Relaxed structures: Pm-3m KTaO3(110) on P4mm PbTiO3(100)

2 cells of KTaO3(110) on 3 of PbTiO3(100), with [001] along [001]; the film is strained by +3.8% and +3.8% in the plane and −2.3% along its normal. The learned potential PET-MAD placed the film on the substrate, for up to three pairs of terminations. DFT then relaxed up to 6 Å on each side of the interface, with the rest of the substrate held and the rest of the film rigid, and the same atoms of each slab alone.

The interface (14 K, 87 O, 15 Pb, 14 Ta and 15 Ti atoms), relaxed in r2SCAN+rVV10:
145
Lattice="0 4.1329 0 -11.686 0 0 0 0 51.84" pbc="T T F"
O -9.741 2.581 6.59
O -5.845 2.581 6.59
O -1.95 2.581 6.59
Pb -11.676 3.959 6.602
Pb -7.781 3.959 6.602
Pb -3.886 3.959 6.602
Ti -9.734 2.214 8.438
Ti -5.839 2.214 8.438
Ti -1.944 2.214 8.438
O -9.745 0.439 8.451
O -5.849 0.439 8.451
O -1.954 0.439 8.451
O -7.793 2.579 8.47
O -3.898 2.579 8.47
O -0.002 2.579 8.47
O -9.742 2.558 10.442
O -5.847 2.558 10.442
O -1.951 2.558 10.442
Pb -11.678 4.118 10.466
Pb -7.783 4.118 10.466
Pb -3.887 4.118 10.466
O -9.738 0.443 12.376
O -5.843 0.443 12.376
O -1.948 0.443 12.376
Ti -9.738 2.231 12.376
Ti -5.843 2.231 12.376
Ti -1.948 2.231 12.376
O -7.791 2.542 12.376
O -3.895 2.542 12.376
O 0 2.542 12.376
Pb -7.791 0.016 14.324
Pb -3.895 0.016 14.324
Pb 0 0.016 14.324
O -9.738 2.542 14.324
O -5.843 2.542 14.324
O -1.948 2.542 14.324
O -9.738 0.443 16.271
O -5.843 0.443 16.271
O -1.948 0.443 16.271
Ti -9.738 2.231 16.271
Ti -5.843 2.231 16.271
Ti -1.948 2.231 16.271
O -7.791 2.542 16.271
O -3.895 2.542 16.271
O 0 2.542 16.271
Pb -7.791 0.016 18.219
Pb -3.895 0.016 18.219
Pb 0 0.016 18.219
O -9.738 2.542 18.219
O -5.843 2.542 18.219
O -1.948 2.542 18.219
O -9.74 0.449 20.142
Ti -9.736 2.216 20.117
O -7.802 2.55 20.144
O -11.675 2.551 20.144
O -5.866 0.46 20.172
O -1.923 0.46 20.174
Ti -5.851 2.232 20.158
Ti -1.94 2.233 20.158
O -3.894 2.536 20.195
O -9.742 2.481 22.11
O -5.946 2.549 22.113
O -1.845 2.549 22.115
Pb -3.891 0.034 22.216
Pb -7.74 0.053 22.204
Pb -0.045 0.052 22.19
Ti -9.736 2.231 23.907
O -5.842 0.464 23.966
O -1.947 0.464 23.968
Ti -5.881 2.227 24.011
Ti -1.894 2.226 24.013
O -3.898 2.491 23.971
O -9.738 0.481 24.225
O -11.633 2.533 24.193
O -7.845 2.534 24.184
K -3.896 0.349 25.955
O -5.749 2.436 26.014
O -2.049 2.436 26.015
K -9.744 0.439 27.024
O -6.893 0.384 27.53
O -0.907 0.384 27.531
Ta -6.658 2.647 27.564
Ta -1.14 2.647 27.565
O -11.091 2.434 28.603
O -8.394 2.434 28.604
O -5.326 2.543 28.855
O -2.473 2.543 28.855
Ta -9.742 2.591 30.032
O -9.743 0.34 30.104
K -6.861 0.453 30.201
O -3.9 0.489 30.223
K -0.939 0.453 30.202
Ta -3.9 2.341 30.231
O -11.246 2.47 31.461
O -8.239 2.47 31.461
O -5.35 2.508 31.554
O -2.45 2.508 31.554
K -9.742 0.421 32.896
O -6.821 0.421 32.896
K -3.9 0.421 32.896
O -0.978 0.421 32.896
Ta -6.821 2.488 32.896
Ta -0.978 2.488 32.896
O -11.203 2.488 34.271
O -8.282 2.488 34.271
O -5.36 2.488 34.271
O -2.439 2.488 34.271
O -9.742 0.421 35.647
K -6.821 0.421 35.647
O -3.9 0.421 35.647
K -0.978 0.421 35.647
Ta -9.742 2.488 35.647
Ta -3.9 2.488 35.647
O -11.203 2.488 37.023
O -8.282 2.488 37.023
O -5.36 2.488 37.023
O -2.439 2.488 37.023
K -9.742 0.421 38.399
O -6.821 0.421 38.399
K -3.9 0.421 38.399
O -0.978 0.421 38.399
Ta -6.821 2.488 38.399
Ta -0.978 2.488 38.399
O -11.203 2.488 39.774
O -8.282 2.488 39.774
O -5.36 2.488 39.774
O -2.439 2.488 39.774
K -6.808 0.418 41.078
K -0.965 0.418 41.078
O -9.738 0.465 41.134
O -3.895 0.465 41.134
Ta -9.703 2.34 41.162
Ta -3.86 2.34 41.162
O -11.309 2.515 42.413
O -5.466 2.515 42.413
O -8.591 2.472 42.728
O -2.748 2.472 42.728
Ta -6.77 2.618 43.734
Ta -0.927 2.618 43.734
O -7.02 0.405 43.758
O -1.177 0.405 43.758
K -9.94 0.468 44.386
K -4.097 0.468 44.386
O -11.649 2.471 45.226
O -5.806 2.471 45.226

The strained slab of Pm-3m KTaO3(110) alone (14 K, 42 O and 14 Ta atoms), relaxed in r2SCAN+rVV10:
70
Lattice="0 4.1329 0 -11.686 0 0 0 0 33.6" pbc="T T F"
K -3.922 0.462 7.122
O -5.909 2.454 7.155
O -1.946 2.454 7.17
K -9.739 0.455 8.571
O -6.907 0.392 8.774
O -0.88 0.391 8.753
Ta -6.64 2.625 8.774
Ta -1.165 2.624 8.764
O -11.079 2.447 9.838
O -8.406 2.448 9.837
O -5.262 2.528 10.029
O -2.513 2.533 10.046
O -9.743 0.349 11.345
Ta -9.746 2.584 11.284
K -6.85 0.44 11.425
K -0.95 0.441 11.418
O -3.898 0.478 11.46
Ta -3.899 2.331 11.451
O -11.242 2.467 12.695
O -8.242 2.467 12.696
O -5.363 2.502 12.767
O -2.437 2.502 12.771
K -9.743 0.416 14.125
O -6.822 0.416 14.125
K -3.9 0.416 14.125
O -0.979 0.416 14.125
Ta -6.822 2.482 14.125
Ta -0.979 2.482 14.125
O -11.204 2.482 15.501
O -8.283 2.482 15.501
O -5.361 2.482 15.501
O -2.44 2.482 15.501
O -9.743 0.416 16.877
K -6.822 0.416 16.877
O -3.9 0.416 16.877
K -0.979 0.416 16.877
Ta -9.743 2.482 16.877
Ta -3.9 2.482 16.877
O -11.204 2.482 18.253
O -8.283 2.482 18.253
O -5.361 2.482 18.253
O -2.44 2.482 18.253
K -9.743 0.416 19.628
O -6.822 0.416 19.628
K -3.9 0.416 19.628
O -0.979 0.416 19.628
Ta -6.822 2.482 19.628
Ta -0.979 2.482 19.628
O -11.204 2.482 21.004
O -8.283 2.482 21.004
O -5.361 2.482 21.004
O -2.44 2.482 21.004
K -6.808 0.412 22.308
K -0.966 0.412 22.308
O -9.739 0.459 22.363
O -3.896 0.459 22.363
Ta -9.704 2.334 22.391
Ta -3.861 2.334 22.391
O -11.31 2.51 23.643
O -5.467 2.51 23.643
O -8.592 2.467 23.958
O -2.749 2.467 23.958
O -7.021 0.399 24.988
O -1.178 0.399 24.988
Ta -6.771 2.613 24.964
Ta -0.928 2.613 24.964
K -9.94 0.462 25.616
K -4.097 0.462 25.616
O -11.65 2.465 26.456
O -5.807 2.465 26.456

The interface (14 K, 87 O, 15 Pb, 14 Ta and 15 Ti atoms), relaxed in r2SCAN+rVV10:
145
Lattice="0 4.1329 0 -11.686 0 0 0 0 53.76" pbc="T T F"
O -11.683 2.51 7.298
O -7.788 2.51 7.298
O -3.892 2.51 7.298
O -9.738 0.468 7.409
O -5.842 0.468 7.409
O -1.947 0.468 7.409
Ti -9.741 2.236 7.487
Ti -5.845 2.236 7.487
Ti -1.95 2.236 7.487
Pb -7.791 0.076 9.152
Pb -3.896 0.076 9.152
Pb 0 0.076 9.152
O -9.738 2.512 9.297
O -5.843 2.512 9.297
O -1.948 2.512 9.297
O -9.74 0.462 11.262
O -5.844 0.462 11.262
O -1.949 0.462 11.262
Ti -9.745 2.227 11.282
Ti -5.849 2.227 11.282
Ti -1.954 2.227 11.282
O -7.79 2.549 11.259
O -3.894 2.549 11.259
O 0.001 2.549 11.259
Pb -7.791 0.016 13.196
Pb -3.895 0.016 13.196
Pb 0 0.016 13.196
O -9.738 2.542 13.196
O -5.843 2.542 13.196
O -1.948 2.542 13.196
O -9.738 0.443 15.143
O -5.843 0.443 15.143
O -1.948 0.443 15.143
Ti -9.738 2.231 15.143
Ti -5.843 2.231 15.143
Ti -1.948 2.231 15.143
O -7.791 2.542 15.143
O -3.895 2.542 15.143
O 0 2.542 15.143
Pb -7.791 0.016 17.091
Pb -3.895 0.016 17.091
Pb 0 0.016 17.091
O -9.738 2.542 17.091
O -5.843 2.542 17.091
O -1.948 2.542 17.091
O -9.738 0.443 19.039
O -5.843 0.443 19.039
O -1.948 0.443 19.039
Ti -9.738 2.231 19.039
Ti -5.843 2.231 19.039
Ti -1.948 2.231 19.039
O -7.791 2.542 19.039
O -3.895 2.542 19.039
O 0 2.542 19.039
Pb -3.916 0.006 20.92
O -5.844 2.549 20.976
O -9.741 2.558 20.973
O -1.965 2.552 20.966
Pb -11.628 4.126 20.953
Pb -7.82 4.116 20.97
Ti -1.922 2.22 22.914
O -7.799 2.534 22.945
O -0.014 2.532 22.901
O -3.903 2.574 22.929
O -9.746 0.441 22.954
O -5.814 0.432 22.973
O -2.029 0.426 22.957
Ti -9.75 2.221 23.036
Ti -5.858 2.221 22.972
Pb -3.792 4.036 24.659
O -5.833 2.57 24.837
O -1.959 2.579 24.789
Pb -7.741 4.052 24.817
O -9.795 2.565 24.9
Pb -0.086 4.035 24.853
K -5.282 1.94 27.332
O -7.029 4.045 27.281
O -0.54 3.928 27.35
K -10.454 1.952 27.788
O -1.715 1.881 28.828
Ta -1.52 0.003 28.87
O -7.617 1.968 29.019
Ta -7.52 3.864 29.011
O -9.296 4.043 29.807
O -3.285 3.944 29.889
O -6.035 4.007 30.15
O -0.263 4.015 30.221
Ta -4.45 0.015 31.395
Ta -10.347 0.061 31.459
O -10.357 1.922 31.485
O -4.492 1.881 31.48
K -1.597 2.008 31.503
K -7.325 1.947 31.595
O -8.851 4.023 32.74
O -5.98 4.006 32.842
O -2.997 4.009 32.768
O -0.109 4.026 32.851
K -10.327 1.961 34.198
O -7.405 1.961 34.198
K -4.484 1.961 34.198
O -1.562 1.961 34.198
Ta -7.405 4.027 34.198
Ta -1.562 4.027 34.198
O -8.866 4.027 35.574
O -5.944 4.027 35.574
O -3.023 4.027 35.574
O -0.101 4.027 35.574
O -10.327 1.961 36.949
K -7.405 1.961 36.949
O -4.484 1.961 36.949
K -1.562 1.961 36.949
Ta -10.327 4.027 36.949
Ta -4.484 4.027 36.949
O -8.866 4.027 38.325
O -5.944 4.027 38.325
O -3.023 4.027 38.325
O -0.101 4.027 38.325
K -10.327 1.961 39.701
O -7.405 1.961 39.701
K -4.484 1.961 39.701
O -1.562 1.961 39.701
Ta -7.405 4.027 39.701
Ta -1.562 4.027 39.701
O -8.866 4.027 41.077
O -5.944 4.027 41.077
O -3.023 4.027 41.077
O -0.101 4.027 41.077
O -10.322 2.004 42.436
K -7.392 1.957 42.38
O -4.479 2.004 42.436
K -1.549 1.957 42.38
Ta -10.287 3.879 42.464
Ta -4.444 3.879 42.464
O -6.05 4.055 43.715
O -0.207 4.055 43.715
O -9.176 4.012 44.03
O -3.333 4.012 44.03
Ta -7.354 0.025 45.036
Ta -1.511 0.025 45.036
O -7.604 1.944 45.06
O -1.761 1.944 45.06
K -10.524 2.007 45.688
K -4.681 2.007 45.688
O -6.39 4.01 46.528
O -0.547 4.01 46.528
